Relaxed structures: Fm-3m PbSe(110) on Fd-3m ZnGa2O4(110)

2 cells of PbSe(110) on 1 of ZnGa2O4(110), with [001] along [1-10]; the film is strained by −4.2% and −4.2% in the plane and +4.0% along its normal. The learned potential PET-MAD placed the film on the substrate, for up to three pairs of terminations. DFT then relaxed up to 6 Å on each side of the interface, with the rest of the substrate held and the rest of the film rigid, and the same atoms of each slab alone.

The interface (28 Ga, 56 O, 22 Pb, 22 Se and 14 Zn atoms), relaxed in r2SCAN+rVV10:
142
Lattice="5.8848 0 0 0 8.3223 0 0 0 60.48" pbc="T T F"
O 2.953 4.869 7.642
O 2.944 1.288 8.023
Ga 2.947 3.179 8.066
Zn 2.944 6.181 9.036
O 1.428 7.407 9.347
O 4.459 7.407 9.347
Ga 1.605 0.915 9.425
Ga 4.281 0.913 9.427
O 1.551 2.928 9.392
O 4.336 2.924 9.397
Zn 0 3.943 9.649
O 0.002 0.962 10.531
Ga 0.002 7.223 10.604
O 2.943 1.165 10.796
Ga 2.942 3.124 10.878
O 2.942 5.07 10.908
O 0.001 5.299 10.92
Zn 0 2.032 12.242
O 1.31 7.183 12.244
O 4.574 7.184 12.245
O 1.576 3.222 12.278
O 4.307 3.221 12.279
Ga 1.485 5.237 12.26
Ga 4.399 5.237 12.259
Zn 2.942 8.228 12.318
O 2.942 5.106 13.589
O 0 5.296 13.589
Ga 2.942 3.121 13.723
Ga 0 7.282 13.723
O 0 0.945 13.857
O 2.942 1.135 13.857
Ga 1.471 1.04 15.194
Ga 4.414 1.04 15.194
O 1.605 3.026 15.194
O 4.279 3.026 15.194
Zn 0 4.161 15.194
Zn 2.942 6.242 15.194
O 1.337 7.377 15.194
O 4.548 7.377 15.194
O 0 0.945 16.531
O 2.942 1.135 16.531
Ga 2.942 3.121 16.665
Ga 0 7.282 16.665
O 2.942 5.106 16.8
O 0 5.296 16.8
Zn 2.942 0 18.137
Zn 0 2.081 18.137
O 1.605 3.216 18.137
O 4.279 3.216 18.137
Ga 1.471 5.202 18.137
Ga 4.414 5.202 18.137
O 1.337 7.187 18.137
O 4.548 7.187 18.137
O 2.942 5.106 19.474
O 0 5.296 19.474
Ga 2.942 3.121 19.608
Ga 0 7.282 19.608
O 0 0.945 19.742
O 2.942 1.135 19.742
Ga 1.471 1.04 21.079
Ga 4.414 1.04 21.079
O 1.605 3.026 21.079
O 4.279 3.026 21.079
Zn 0 4.161 21.079
Zn 2.942 6.242 21.079
O 1.337 7.377 21.079
O 4.548 7.377 21.079
O 0 0.945 22.416
O 2.942 1.135 22.416
Ga 2.942 3.121 22.55
Ga 0 7.282 22.55
O 2.942 5.106 22.685
O 0 5.296 22.685
Zn 0.007 2.05 24.036
O 1.588 3.226 24.003
O 4.3 3.22 24
Ga 1.475 5.222 24.006
Ga 4.412 5.223 24.005
O 1.314 7.178 24.017
O 4.576 7.185 24.033
Zn 2.941 8.242 23.957
O 2.946 5.084 25.332
Ga 2.939 3.128 25.436
O 0 5.283 25.36
O 2.938 1.166 25.473
Ga 0.022 7.225 25.639
O 0.048 0.99 25.76
Zn 5.83 3.971 26.718
Ga 4.308 0.951 26.826
Ga 1.636 0.9 26.879
O 4.295 2.922 26.894
O 1.584 3.031 26.929
O 1.449 7.377 26.876
O 4.517 7.431 26.929
Zn 2.974 6.199 26.999
O 2.985 1.204 28.204
Ga 2.877 3.21 28.344
O 3.524 4.966 28.415
Pb 4.209 6.661 29.884
Se 1.628 3.03 30.448
Se 1.513 7.149 30.511
Pb 4.646 2.744 30.77
Se 4.525 5.009 32.447
Pb 1.669 0.767 32.577
Pb 1.581 5.148 32.565
Se 4.602 0.783 32.702
Pb 4.555 2.922 34.903
Se 1.638 7.138 34.917
Se 1.623 2.971 35.006
Pb 4.581 7.091 35.049
Pb 1.639 0.879 37.163
Se 4.582 0.879 37.163
Pb 1.639 5.041 37.163
Se 4.582 5.041 37.163
Se 1.639 2.96 39.423
Pb 4.582 2.96 39.423
Se 1.639 7.121 39.423
Pb 4.582 7.121 39.423
Pb 1.639 0.879 41.683
Se 4.582 0.879 41.683
Pb 1.639 5.041 41.683
Se 4.582 5.041 41.683
Se 1.639 2.96 43.944
Pb 4.582 2.96 43.944
Se 1.639 7.121 43.944
Pb 4.582 7.121 43.944
Pb 1.639 0.879 46.204
Se 4.582 0.879 46.204
Pb 1.639 5.041 46.204
Se 4.582 5.041 46.204
Se 1.64 2.96 48.356
Pb 4.581 2.963 48.364
Se 1.64 7.121 48.356
Pb 4.581 7.124 48.364
Se 4.58 0.885 50.84
Se 4.58 5.046 50.84
Pb 1.637 0.882 50.853
Pb 1.637 5.043 50.853
Pb 4.58 2.968 52.841
Pb 4.58 7.129 52.841
Se 1.635 2.964 52.867
Se 1.635 7.125 52.867

The strained slab of Fm-3m PbSe(110) alone (22 Pb and 22 Se atoms), relaxed in r2SCAN+rVV10:
44
Lattice="5.8848 0 0 0 8.3223 0 0 0 35.84" pbc="T T F"
Se 1.633 2.994 6.709
Se 1.669 7.157 6.709
Pb 4.645 2.994 6.798
Pb 4.576 7.155 6.8
Pb 1.655 0.915 8.744
Pb 1.656 5.075 8.743
Se 4.597 0.913 8.797
Se 4.598 5.075 8.797
Se 1.659 2.991 11.216
Se 1.664 7.153 11.215
Pb 4.604 2.992 11.256
Pb 4.601 7.152 11.256
Pb 1.66 0.909 13.4
Se 4.603 0.909 13.4
Pb 1.66 5.071 13.4
Se 4.603 5.071 13.4
Se 1.66 2.99 15.661
Pb 4.603 2.99 15.661
Se 1.66 7.151 15.661
Pb 4.603 7.151 15.661
Pb 1.66 0.909 17.921
Se 4.603 0.909 17.921
Pb 1.66 5.071 17.921
Se 4.603 5.071 17.921
Se 1.66 2.99 20.182
Pb 4.603 2.99 20.182
Se 1.66 7.151 20.182
Pb 4.603 7.151 20.182
Pb 1.66 0.909 22.442
Se 4.603 0.909 22.442
Pb 1.66 5.071 22.442
Se 4.603 5.071 22.442
Se 1.661 2.99 24.593
Pb 4.602 2.993 24.602
Se 1.661 7.151 24.593
Pb 4.602 7.154 24.602
Pb 1.658 0.912 27.091
Se 4.6 0.914 27.077
Pb 1.658 5.073 27.091
Se 4.6 5.076 27.077
Se 1.655 2.994 29.104
Pb 4.6 2.998 29.079
Se 1.655 7.155 29.104
Pb 4.6 7.159 29.079
